Relaxed point defects in SrSn2O3 (Pcca)

Each is one defect in a periodic cell, named by the atoms that it adds and removes. Nearby atoms may have rearranged, and its site needn't be the most stable one. Unless it was free, the lattice is the bulk crystal's, which may come from another functional.

One interstitial C atom (CO24Sn16Sr8, charge +4), loosely relaxed in r2SCAN+rVV10:
49
Lattice="5.6861 9.6403 0 5.6861 -9.6403 0 5.6861 0 -9.8311" pbc="T T T"
O 14.502 2.156 -9.823
O 11.007 8.274 -9.516
O 8.938 1.704 -9.425
Sn 9.229 -2.685 -9.239
O 10.911 -1.345 -9.241
Sn 15.02 -2.564 -9.105
Sn 10.382 -6.413 -9.006
Sn 10.587 2.874 -8.896
Sr 12.977 0.261 -8.767
Sr 7.184 0.114 -8.713
O 8.374 -1.717 -7.58
O 14.366 -1.385 -7.439
O 11.362 1.513 -7.432
O 6.248 1.63 -6.839
Sr 10.216 -0.512 -6.503
Sn 7.59 -3.067 -6.153
C 7.069 1.999 -5.968
Sn 8.075 6.773 -6.033
Sr 4.452 0.017 -5.881
Sn 12.048 2.55 -5.794
O 8.178 1.403 -5.741
O 8.112 -8.167 -5.388
O 11.94 -1.985 -5.448
O 6.224 -1.749 -5.215
O 9.104 -2.255 -4.803
O 10.884 1.162 -4.525
O 9.048 7.93 -4.5
Sn 6.421 3.603 -4.359
Sn 10.798 -3.124 -4.175
Sn 9.425 2.562 -4.223
Sn 8.803 -6.718 -3.954
O 5.035 2.155 -4.036
Sn 4.963 -2.942 -3.899
Sr 12.854 -0.282 -3.719
Sr 7.67 -0.82 -3.402
O 8.458 1.45 -2.742
O 11.186 -1.839 -2.62
O 2.486 1.627 -2.443
O 5.659 -1.691 -2.35
Sr 4.276 0.169 -1.369
Sn 7.459 2.803 -1.443
Sr 10.159 0.291 -1.302
Sn 6.401 6.891 -0.914
Sn 7.751 -6.683 -0.839
O 2.368 -1.436 -0.721
O 8.146 -1.336 -0.69
Sn 6.43 -2.669 -0.648
O 6.019 1.721 -0.55
O 5.976 -7.676 -0.213

One interstitial Mg atom (MgO24Sn16Sr8, charge +2), loosely relaxed in r2SCAN+rVV10:
49
Lattice="5.6861 9.6403 0 5.6861 -9.6403 0 5.6861 0 -9.8311" pbc="T T T"
O 10.904 7.817 -9.473
O 10.948 -1.652 -9.384
O 14.672 1.474 -9.282
Sn 10.602 -6.854 -8.988
O 8.846 1.688 -9.034
Sn 10.766 2.823 -8.966
Sn 9.197 6.745 -8.952
Sn 9.288 -2.844 -8.911
Sr 6.88 -0.329 -8.663
Sr 12.776 -0.091 -8.614
O 14.299 -1.575 -7.392
O 8.562 -1.535 -7.389
O 11.404 1.615 -7.372
Mg 7.99 2.329 -7.427
O 6.046 1.86 -7.324
Sr 4.237 0.142 -6.158
Sr 10.049 -0.041 -6.114
Sn 7.771 -2.715 -5.811
Sn 12.126 2.837 -5.793
Sn 7.839 6.898 -5.814
O 6.12 -1.415 -5.51
O 8.147 2.003 -5.511
Sn 6.199 3.1 -5.456
O 11.817 -1.573 -5.441
O 8.12 -7.97 -5.307
O 8.967 8.165 -4.489
O 8.948 -1.518 -4.434
O 10.958 1.623 -4.429
O 5.223 1.668 -4.34
Sn 10.61 -2.792 -4.095
Sn 4.969 -2.672 -4.12
Sn 9.163 -6.807 -3.86
Sn 9.399 2.907 -3.904
Sr 12.791 -0.007 -3.674
Sr 7.108 0.075 -3.748
O 11.39 -1.649 -2.51
O 5.692 -1.489 -2.513
O 8.546 1.596 -2.472
O 2.799 1.559 -2.321
Sr 9.891 -0.128 -1.279
Sr 4.231 -0.06 -1.157
Sn 6.402 -2.809 -0.994
Sn 6.455 6.696 -1.02
Sn 7.678 -6.872 -0.837
Sn 7.82 2.726 -0.843
O 2.397 -1.689 -0.478
O 8.082 -1.663 -0.491
O 6.084 1.541 -0.474
O 6.07 -8.15 -0.426

One interstitial Mg atom (MgO24Sn16Sr8, atomic moments summing to 1 μB), loosely relaxed in r2SCAN+rVV10:
49
Lattice="5.6861 9.6403 0 5.6861 -9.6403 0 5.6861 0 -9.8311" pbc="T T T"
O 10.926 7.783 -9.526
O 10.97 -1.703 -9.413
O 14.603 1.407 -9.406
Sn 10.609 -7.027 -9.066
Sn 9.321 -2.927 -8.952
O 8.717 1.677 -8.864
Sn 10.643 2.763 -8.892
Sn 9.236 6.75 -8.905
Sr 6.945 -0.363 -8.743
Sr 12.782 -0.105 -8.631
O 5.853 1.479 -7.593
O 8.581 -1.645 -7.433
O 14.343 -1.523 -7.368
O 11.484 1.594 -7.37
Mg 7.609 2.272 -7.185
Sr 10.045 -0.038 -6.207
Sr 4.284 0.283 -6.133
Sn 7.776 -2.738 -5.809
Sn 12.117 2.83 -5.755
Sn 7.884 6.969 -5.774
O 8.357 1.576 -5.558
O 6.1 -1.461 -5.541
O 11.845 -1.546 -5.422
O 8.132 -7.927 -5.261
Sn 6.163 3.758 -5.069
O 8.943 -1.507 -4.467
O 11.004 1.571 -4.433
O 8.996 8.232 -4.431
O 5.243 1.836 -4.326
Sn 10.61 -2.763 -4.122
Sn 4.976 -2.654 -4.125
Sn 9.284 2.795 -4.079
Sr 7.063 0.187 -3.918
Sn 9.195 -6.727 -3.846
Sr 12.791 0.066 -3.628
O 11.431 -1.663 -2.532
O 5.769 -1.482 -2.542
O 8.494 1.552 -2.509
O 2.88 1.569 -2.284
Sr 9.859 -0.166 -1.364
Sr 4.262 -0.112 -1.218
Sn 6.463 6.653 -1.064
Sn 6.445 -2.833 -1.035
Sn 7.733 2.68 -0.904
Sn 7.675 -6.915 -0.792
O 6.081 -8.271 -0.637
O 2.458 -1.789 -0.551
O 8.103 -1.707 -0.467
O 5.995 1.498 -0.444

One interstitial Mg atom (MgO24Sn16Sr8, charge -2), loosely relaxed in r2SCAN+rVV10:
49
Lattice="5.6861 9.6403 0 5.6861 -9.6403 0 5.6861 0 -9.8311" pbc="T T T"
O 10.985 -1.548 -9.534
O 14.537 1.52 -9.406
O 10.945 7.994 -9.443
Sn 9.325 -2.775 -9.172
Sn 9.275 6.831 -8.963
Sn 10.53 -6.924 -8.871
Sr 7.059 -0.144 -8.808
O 8.654 1.873 -8.757
Sn 10.607 2.832 -8.77
Sr 12.767 -0.024 -8.661
O 8.589 -1.605 -7.577
O 5.791 1.469 -7.484
O 14.208 -1.584 -7.373
O 11.483 1.599 -7.311
Mg 7.519 2.378 -6.994
Sr 10.091 -0.115 -6.195
Sr 4.308 0.064 -6.108
Sn 7.8 -2.844 -6.034
Sn 7.73 6.892 -5.8
O 6.089 -1.65 -5.617
Sn 12.173 2.737 -5.621
O 8.378 1.442 -5.532
Sn 6.553 4.482 -5.39
O 8.205 -8.036 -5.264
O 11.815 -1.58 -5.286
O 8.9 -1.659 -4.671
O 8.977 7.983 -4.487
O 11.048 1.422 -4.376
Sn 4.994 -2.87 -4.211
Sn 9.257 2.727 -4.097
Sn 10.495 -2.914 -3.968
Sr 7.141 -0.024 -3.972
O 4.946 0.955 -3.86
Sn 3.833 2.648 -3.855
Sr 12.886 -0.03 -3.601
O 5.826 -1.724 -2.624
O 11.373 -1.565 -2.481
O 8.369 1.507 -2.509
O 2.759 1.688 -2.201
Sr 4.417 -0.004 -1.553
Sr 9.919 0.017 -1.32
Sn 6.503 -2.829 -0.988
Sn 7.66 2.741 -0.96
Sn 6.451 6.813 -1.022
Sn 7.659 -6.747 -0.732
O 2.468 -1.552 -0.716
O 6.023 -8.037 -0.515
O 8.136 -1.594 -0.508
O 5.931 1.597 -0.397

One interstitial Mg atom (MgO24Sn16Sr8, charge -1, atomic moments summing to 0.5 μB), loosely relaxed in r2SCAN+rVV10:
49
Lattice="5.6861 9.6403 0 5.6861 -9.6403 0 5.6861 0 -9.8311" pbc="T T T"
O 10.963 -1.563 -9.522
O 10.952 7.968 -9.482
O 14.534 1.504 -9.412
Sn 9.287 -2.774 -9.183
Sn 9.287 6.82 -8.962
Sn 10.511 -6.938 -8.9
Sr 7.037 -0.14 -8.821
Sn 10.601 2.832 -8.789
Sr 12.765 -0.039 -8.652
O 8.62 1.905 -8.736
O 8.567 -1.594 -7.586
O 5.771 1.488 -7.492
O 14.238 -1.601 -7.355
O 11.486 1.611 -7.32
Mg 7.467 2.399 -6.986
Sr 10.057 -0.081 -6.244
Sr 4.319 0.087 -6.091
Sn 7.785 -2.826 -6.042
Sn 7.804 6.906 -5.772
O 6.096 -1.638 -5.598
Sn 12.192 2.752 -5.649
O 8.347 1.463 -5.535
O 11.825 -1.595 -5.393
O 8.204 -8.029 -5.244
Sn 6.752 4.459 -5.037
O 8.913 -1.63 -4.673
O 8.992 8.011 -4.455
O 11.034 1.438 -4.39
Sn 5.015 -2.86 -4.182
Sn 10.532 -2.851 -4.098
Sn 9.295 2.694 -4.108
Sr 7.147 -0.016 -3.951
O 4.958 0.969 -3.848
Sn 3.821 2.639 -3.817
Sr 12.861 -0.023 -3.608
O 5.849 -1.724 -2.608
O 11.312 -1.618 -2.554
O 8.414 1.531 -2.523
O 2.743 1.656 -2.199
Sr 4.412 -0.023 -1.554
Sr 9.904 -0.012 -1.319
Sn 6.437 6.79 -1.066
Sn 6.49 -2.84 -0.966
Sn 7.656 2.734 -0.957
Sn 7.642 -6.757 -0.745
O 2.432 -1.566 -0.738
O 6.003 -8.046 -0.533
O 8.133 -1.619 -0.492
O 5.929 1.581 -0.404

One interstitial Mg atom (MgO48Sn32Sr16, charge +1, atomic moments summing to 0.4 μB), relaxed in r2SCAN+rVV10:
97
Lattice="0 9.6403 -9.8311 0 9.6403 9.8311 11.3721 9.6403 0" pbc="T T T"
Mg 2.332 12.11 -7.481
O 8.577 17.684 -7.367
O 0.332 11.415 -7.332
Sr 9.917 19.402 -6.18
Sn 6.482 12.458 -5.783
Sn 7.803 16.534 -5.77
O 0.421 8.181 -5.508
O 2.439 11.491 -5.544
Sn 0.528 12.687 -5.499
O 6.105 17.728 -5.395
O 8.967 17.815 -4.454
O 3.247 8.122 -4.442
O 5.27 11.258 -4.436
O 3.251 17.684 -4.425
O 10.896 20.894 -4.359
Sn 10.641 16.59 -4.104
Sn 3.658 12.517 -3.996
Sn 4.939 16.495 -4.034
Sn 9.316 12.426 -3.941
Sn 9.162 22.103 -3.911
Sr 1.425 9.71 -3.764
Sr 7.1 9.659 -3.667
Sr 7.069 19.287 -3.662
O 5.668 8.045 -2.476
O 0.055 8.106 -2.518
O 2.847 11.256 -2.508
O 8.547 11.203 -2.385
O 5.661 17.681 -2.428
O 8.466 20.856 -2.387
Sr 4.244 9.616 -1.231
Sr 9.95 19.258 -1.231
Sr 4.232 19.19 -1.11
Sn 0.772 6.847 -0.962
Sn 0.751 16.358 -0.969
Sn 6.404 6.809 -0.921
Sn 2.084 12.402 -0.873
Sn 6.456 16.441 -0.9
Sn 2.042 2.74 -0.836
Sn 7.819 12.355 -0.778
Sn 7.742 22.03 -0.791
O 2.434 8.031 -0.489
O 8.081 7.997 -0.47
O 0.408 11.194 -0.476
O 6.121 11.166 -0.457
O 8.124 17.651 -0.483
O 0.402 1.484 -0.446
O 2.409 17.573 -0.449
O 6.042 20.791 -0.435
O 10.974 17.658 0.431
O 10.917 27.141 0.42
O 5.259 8.011 0.463
O 3.253 11.18 0.476
O 5.284 17.599 0.514
O 8.932 20.806 0.53
O 9.013 11.094 0.615
O 3.155 20.81 0.797
Sn 3.585 6.807 0.881
Sn 4.933 12.386 0.887
Sn 10.639 12.408 0.865
Sn 3.61 16.398 0.933
Sn 9.31 16.461 0.891
Sn 10.621 22.025 0.911
Sn 5.011 22.079 0.926
Sn 9.205 26.037 0.899
Sr 1.411 9.59 1.221
Sr 1.259 18.999 1.215
Sr 7.113 19.2 1.234
Sr 7.064 9.56 1.251
O 2.846 8.007 2.462
O 0.032 11.211 2.485
O 5.68 11.207 2.476
O 2.878 17.669 2.466
O 8.571 17.665 2.472
O 5.76 20.873 2.48
Sr 4.236 9.634 3.71
Sr 4.33 19.258 3.691
Sr 9.943 19.3 3.724
Sn 2.081 6.836 4.041
Sn 6.391 12.439 4.033
Sn 7.786 16.496 4.049
Sn 0.767 12.419 4.065
Sn 2.075 16.526 4.05
O 0.406 8.065 4.427
O 6.108 17.719 4.424
O 2.444 11.228 4.516
O 8.097 11.281 4.489
O 8.136 20.895 4.502
O 5.259 11.22 5.417
O 8.929 17.721 5.424
O 10.975 20.856 5.442
Sn 4.914 16.511 5.783
Sn 10.6 16.486 5.772
Sn 3.599 12.401 5.907
Sr 1.422 9.613 6.17
O 0.006 7.996 7.363
O 2.851 11.165 7.501
Sr 9.913 19.172 8.612

One interstitial Li atom (LiO24Sn16Sr8, charge -3), loosely relaxed in r2SCAN+rVV10:
49
Lattice="5.6861 9.6403 0 5.6861 -9.6403 0 5.6861 0 -9.8311" pbc="T T T"
O 8.969 1.707 -9.505
O 10.978 -1.367 -9.446
O 14.64 1.651 -9.435
O 10.987 8.243 -9.402
Sn 9.291 -2.647 -9.222
Sn 15.035 -2.668 -9.1
Sn 10.634 2.855 -8.958
Sn 10.591 -6.833 -8.795
Sr 7.163 0.133 -8.705
Sr 12.887 0.121 -8.641
O 8.511 -1.598 -7.546
O 14.206 -1.596 -7.496
O 5.628 1.516 -7.387
O 11.326 1.579 -7.412
Sr 4.356 -0.164 -6.192
Sr 10.046 -0.157 -6.246
Sn 7.825 -2.911 -6.027
Li 6.615 2.194 -5.956
Sn 7.818 6.62 -5.921
Sn 12.179 2.613 -5.749
O 13.771 1.284 -5.587
O 6.161 -1.781 -5.467
O 11.837 -1.763 -5.452
O 8.198 1.294 -5.529
O 8.967 -1.771 -4.604
O 9.002 7.815 -4.571
O 10.992 1.374 -4.446
Sn 9.197 2.604 -4.286
Sn 9.451 -7.068 -4.17
Sn 4.994 -2.953 -4.06
O 5.002 0.954 -4.059
Sn 10.654 -2.867 -4.048
Sr 12.938 -0.203 -3.755
Sr 7.165 -0.132 -3.787
Sn 6.537 4.517 -3.579
O 8.49 1.592 -2.556
O 5.698 -1.689 -2.513
O 11.296 -1.585 -2.519
O 2.663 1.64 -2.539
Sr 4.393 0.196 -1.483
Sr 10.039 0.154 -1.304
Sn 7.742 -6.742 -1.007
Sn 7.783 2.899 -1.016
Sn 6.497 6.845 -0.959
Sn 6.48 -2.688 -0.852
O 2.47 -1.397 -0.729
O 8.143 -1.417 -0.614
O 6.083 -7.891 -0.472
O 6.133 1.698 -0.481

One interstitial Li atom (LiO24Sn16Sr8, charge -2, atomic moments summing to 0.5 μB), relaxed in r2SCAN+rVV10:
49
Lattice="5.6861 9.6403 0 5.6861 -9.6403 0 5.6861 0 -9.8311" pbc="T T T"
O 8.976 1.702 -9.499
O 10.963 -1.394 -9.439
O 14.629 1.68 -9.433
O 10.996 8.215 -9.384
Sn 9.273 -2.653 -9.217
Sn 15.022 -2.685 -9.093
Sn 10.637 2.848 -8.954
Sn 10.593 -6.801 -8.778
Sr 12.871 0.116 -8.671
Sr 7.168 0.159 -8.671
O 8.501 -1.608 -7.551
O 14.194 -1.593 -7.489
O 5.618 1.539 -7.373
O 11.34 1.573 -7.413
Sr 10.037 -0.171 -6.261
Sr 4.358 -0.149 -6.192
Sn 7.799 -2.923 -6.036
Li 6.596 2.157 -5.909
Sn 7.813 6.682 -5.943
Sn 12.152 2.637 -5.757
O 8.104 -8.286 -5.546
O 6.15 -1.776 -5.476
O 11.82 -1.768 -5.456
O 8.197 1.264 -5.527
O 8.959 -1.793 -4.617
O 8.995 7.844 -4.595
O 10.98 1.384 -4.453
Sn 9.182 2.547 -4.265
Sn 9.418 -7.091 -4.158
Sn 4.976 -2.953 -4.071
O 5.024 0.98 -4.07
Sn 10.642 -2.864 -4.047
Sr 7.166 -0.17 -3.778
Sr 12.913 -0.189 -3.768
Sn 6.902 4.605 -3.722
O 5.678 -1.708 -2.509
O 11.279 -1.573 -2.523
O 8.504 1.531 -2.542
O 2.651 1.622 -2.534
Sr 4.378 0.18 -1.483
Sr 10.05 0.153 -1.264
Sn 7.748 -6.745 -1
Sn 7.796 2.863 -1.035
Sn 6.474 6.909 -0.957
Sn 6.463 -2.712 -0.854
O 2.435 -1.396 -0.709
O 8.142 -1.447 -0.605
O 6.122 1.704 -0.511
O 6.086 -7.872 -0.447

One interstitial Li atom (LiO48Sn32Sr16, charge +1), relaxed in r2SCAN+rVV10:
97
Lattice="0 9.6403 -9.8311 0 9.6403 9.8311 11.3721 9.6403 0" pbc="T T T"
Li 2.33 11.808 -7.45
O 8.561 17.683 -7.369
O 0.264 11.35 -7.339
Sr 9.918 19.374 -6.17
Sn 6.468 12.438 -5.785
Sn 7.791 16.526 -5.773
Sn 0.599 12.59 -5.599
O 0.411 8.149 -5.484
O 2.441 11.448 -5.528
O 6.098 17.723 -5.386
O 3.242 8.104 -4.436
O 5.268 11.24 -4.431
O 3.245 17.681 -4.429
O 8.955 17.79 -4.446
O 10.908 20.895 -4.38
Sn 10.629 16.57 -4.082
Sn 9.303 12.42 -3.97
Sn 3.642 12.494 -4.006
Sn 4.935 16.497 -4.023
Sn 9.192 22.096 -3.935
Sr 1.418 9.694 -3.754
Sr 7.104 9.646 -3.678
Sr 7.075 19.29 -3.662
O 5.669 8.043 -2.474
O 0.04 8.1 -2.503
O 2.838 11.249 -2.501
O 8.539 11.208 -2.408
O 5.657 17.692 -2.425
O 8.481 20.866 -2.397
Sr 4.25 9.632 -1.234
Sr 9.951 19.267 -1.223
Sr 4.229 19.204 -1.114
Sn 0.747 16.369 -0.958
Sn 6.397 6.817 -0.913
Sn 0.768 6.855 -0.946
Sn 2.084 12.414 -0.884
Sn 6.447 16.461 -0.889
Sn 2.044 2.724 -0.827
Sn 7.809 12.374 -0.809
Sn 7.757 22.04 -0.806
O 0.398 1.468 -0.456
O 2.436 8.045 -0.49
O 8.077 7.998 -0.476
O 0.405 11.211 -0.477
O 6.114 11.185 -0.465
O 2.411 17.583 -0.458
O 8.118 17.67 -0.476
O 6.053 20.812 -0.442
O 10.972 17.67 0.446
O 10.915 27.166 0.424
O 5.256 8.025 0.467
O 3.253 11.201 0.47
O 5.278 17.624 0.525
O 8.934 20.82 0.527
O 8.994 11.119 0.572
O 3.163 20.866 0.744
Sn 3.58 6.839 0.888
Sn 4.934 12.401 0.887
Sn 10.644 12.384 0.877
Sn 3.606 16.41 0.931
Sn 9.304 16.47 0.888
Sn 10.62 22.04 0.912
Sn 4.975 22.053 0.905
Sn 9.209 26.047 0.896
Sr 1.416 9.617 1.213
Sr 7.072 9.582 1.24
Sr 1.273 19.028 1.205
Sr 7.111 19.222 1.245
O 2.848 8.048 2.46
O 0.028 11.219 2.481
O 5.681 11.217 2.474
O 2.865 17.671 2.466
O 8.561 17.667 2.47
O 5.716 20.872 2.476
Sr 4.244 9.647 3.719
Sr 4.304 19.261 3.7
Sr 9.951 19.291 3.714
Sn 2.09 6.853 4.023
Sn 6.402 12.441 4.034
Sn 2.071 16.515 4.048
Sn 7.782 16.493 4.044
Sn 0.763 12.422 4.064
O 0.415 8.063 4.424
O 6.102 17.712 4.422
O 2.441 11.231 4.511
O 8.101 11.271 4.481
O 8.129 20.876 4.474
O 5.264 11.23 5.421
O 8.938 17.706 5.417
O 10.969 20.852 5.433
Sn 4.913 16.504 5.784
Sn 10.613 16.48 5.766
Sn 3.598 12.41 5.897
Sr 1.422 9.617 6.168
O 0.006 7.993 7.359
O 2.852 11.176 7.483
Sr 9.906 19.176 8.594

One interstitial Li atom (LiO48Sn32Sr16, charge -1), relaxed in r2SCAN+rVV10:
97
Lattice="0 9.6403 -9.8311 0 9.6403 9.8311 11.3721 9.6403 0" pbc="T T T"
Li 2.391 11.944 -7.466
O 8.539 17.704 -7.359
O 0.206 11.311 -7.335
Sr 9.924 19.369 -6.147
Sn 6.46 12.455 -5.777
Sn 7.764 16.542 -5.769
Sn 0.595 12.597 -5.642
O 0.4 8.125 -5.452
O 2.427 11.362 -5.522
O 6.084 17.749 -5.367
O 3.239 8.099 -4.447
O 5.264 11.235 -4.428
O 8.94 17.783 -4.433
O 10.922 20.879 -4.368
Sn 3.612 12.489 -4.057
Sn 10.613 16.565 -4.054
Sn 9.295 12.434 -3.971
Sn 4.917 16.524 -3.997
Sn 9.215 22.13 -3.971
Sr 1.421 9.699 -3.753
Sr 7.099 9.657 -3.677
Sr 7.078 19.319 -3.645
O 0.025 8.108 -2.489
O 5.656 8.078 -2.461
O 2.827 11.263 -2.498
O 8.526 11.231 -2.406
O 5.651 17.725 -2.405
O 8.48 20.909 -2.406
Sr 9.92 9.606 -1.203
Sr 4.247 9.661 -1.222
Sr 9.95 19.316 -1.236
Sr 4.236 19.283 -1.104
Sn 6.416 6.844 -0.911
Sn 0.767 6.875 -0.923
Sn 2.068 12.442 -0.899
Sn 0.744 16.416 -0.932
Sn 6.443 16.503 -0.867
Sn 2.055 2.803 -0.795
Sn 7.801 12.411 -0.809
Sn 7.736 22.103 -0.814
O 2.428 8.08 -0.474
O 8.085 8.06 -0.458
O 0.403 11.228 -0.464
O 6.103 11.219 -0.454
O 2.419 17.634 -0.462
O 8.121 17.708 -0.477
O 0.394 1.543 -0.45
O 6.049 20.85 -0.432
O 5.262 8.066 0.481
O 3.241 11.238 0.47
O 5.276 17.68 0.538
O 10.969 17.727 0.458
O 8.941 20.865 0.512
O 10.92 27.233 0.456
O 8.974 11.166 0.561
O 3.175 20.864 0.735
Sn 3.591 6.839 0.884
Sn 4.922 12.436 0.893
Sn 10.635 12.441 0.929
Sn 3.606 16.45 0.913
Sn 9.311 16.501 0.886
Sn 10.616 22.079 0.917
Sn 9.215 26.085 0.894
Sn 4.969 22.119 0.957
Sr 1.419 9.639 1.231
Sr 7.07 9.62 1.25
Sr 1.306 19.103 1.203
Sr 7.131 19.274 1.235
O 2.835 8.037 2.473
O 0.024 11.244 2.489
O 5.654 11.24 2.477
O 2.849 17.676 2.463
O 8.55 17.683 2.473
O 5.739 20.872 2.491
Sr 4.236 9.654 3.721
Sr 4.3 19.264 3.69
Sr 9.954 19.297 3.716
Sn 6.41 12.455 4.042
Sn 2.068 16.512 4.044
Sn 2.063 6.855 4.06
Sn 0.758 12.441 4.076
Sn 7.779 16.492 4.056
O 6.092 17.704 4.44
O 0.395 8.091 4.455
O 2.434 11.248 4.512
O 8.089 11.256 4.48
O 8.13 20.882 4.483
O 3.242 8.08 5.419
O 5.262 11.229 5.426
O 8.93 17.732 5.412
O 10.964 20.863 5.438
Sn 4.907 16.503 5.818
Sn 10.595 16.497 5.819
Sn 3.606 12.439 5.895
Sr 1.423 9.651 6.186
O 0.002 8.047 7.391
O 2.846 11.229 7.486

One interstitial Li atom (LiO48Sn32Sr16, atomic moments summing to 0.3 μB), relaxed in r2SCAN+rVV10:
97
Lattice="0 9.6403 -9.8311 0 9.6403 9.8311 11.3721 9.6403 0" pbc="T T T"
Sr 1.334 9.558 -8.585
O 0.001 11.267 -7.361
Li 2.84 12.072 -7.375
O 8.505 17.696 -7.37
Sr 9.907 19.309 -6.139
Sn 6.456 12.444 -5.8
Sn 0.62 12.528 -5.769
Sn 7.753 16.518 -5.78
O 2.458 11.32 -5.62
O 0.404 8.081 -5.458
O 6.081 17.725 -5.363
O 3.26 8.063 -4.459
O 5.268 11.213 -4.462
O 8.932 17.736 -4.425
O 10.952 20.869 -4.423
Sn 3.614 12.467 -4.102
Sn 10.617 16.535 -4.051
Sn 9.286 12.427 -4.029
Sn 4.912 16.522 -3.988
Sn 9.256 22.107 -4.027
Sr 1.436 9.673 -3.797
Sr 7.084 19.31 -3.659
O 2.835 11.249 -2.552
O 0.041 8.1 -2.505
O 5.674 8.058 -2.473
O 8.53 11.233 -2.457
O 8.529 20.898 -2.456
O 5.642 17.74 -2.411
Sr 4.25 9.656 -1.259
Sr 9.974 19.31 -1.254
Sr 9.939 9.636 -1.218
Sr 4.249 19.314 -1.117
Sn 2.082 12.439 -0.952
Sn 0.771 6.88 -0.929
Sn 6.433 6.856 -0.903
Sn 7.772 12.427 -0.886
Sn 0.755 16.475 -0.896
Sn 6.439 16.534 -0.865
Sn 7.802 22.108 -0.887
Sn 2.071 2.828 -0.814
O 0.417 1.575 -0.454
O 2.44 8.073 -0.495
O 8.107 8.07 -0.482
O 0.416 11.241 -0.496
O 6.09 11.226 -0.497
O 2.424 17.704 -0.458
O 8.124 17.735 -0.49
O 6.106 20.87 -0.493
O 3.245 11.244 0.427
O 10.975 17.723 0.447
O 5.27 8.075 0.465
O 8.937 11.216 0.489
O 5.28 17.72 0.542
O 8.96 20.887 0.474
O 10.936 27.302 0.477
O 3.227 20.96 0.704
Sn 3.601 6.855 0.876
Sn 4.922 12.436 0.867
Sn 10.602 12.445 0.885
Sn 3.604 16.486 0.891
Sn 9.303 16.516 0.866
Sn 10.642 22.085 0.894
Sn 5.065 22.168 0.855
Sn 9.244 26.12 0.889
Sr 7.082 9.644 1.214
Sr 1.434 9.651 1.201
Sr 7.149 19.308 1.223
O 5.687 20.906 2.445
O 2.842 8.05 2.456
O 0.029 11.241 2.463
O 5.659 11.241 2.453
O 2.842 17.68 2.457
O 8.551 17.696 2.456
Sr 4.25 9.652 3.712
Sr 4.351 19.198 3.668
Sr 9.975 19.286 3.701
Sn 2.083 6.856 4.037
Sn 0.765 12.436 4.049
Sn 6.416 12.444 4.023
Sn 2.079 16.487 4.023
Sn 7.813 16.481 4.029
O 8.098 11.246 4.444
O 6.12 17.664 4.439
O 8.121 20.856 4.428
O 0.414 8.076 4.451
O 2.441 11.245 4.489
O 3.243 8.075 5.407
O 5.27 11.24 5.412
O 8.95 17.712 5.399
O 10.968 20.866 5.411
Sn 4.929 16.476 5.811
Sn 10.623 16.497 5.819
Sn 3.605 12.439 5.868
Sr 7.118 19.277 6.136
Sr 1.435 9.656 6.174
O 0.009 8.058 7.389
O 2.851 11.25 7.468
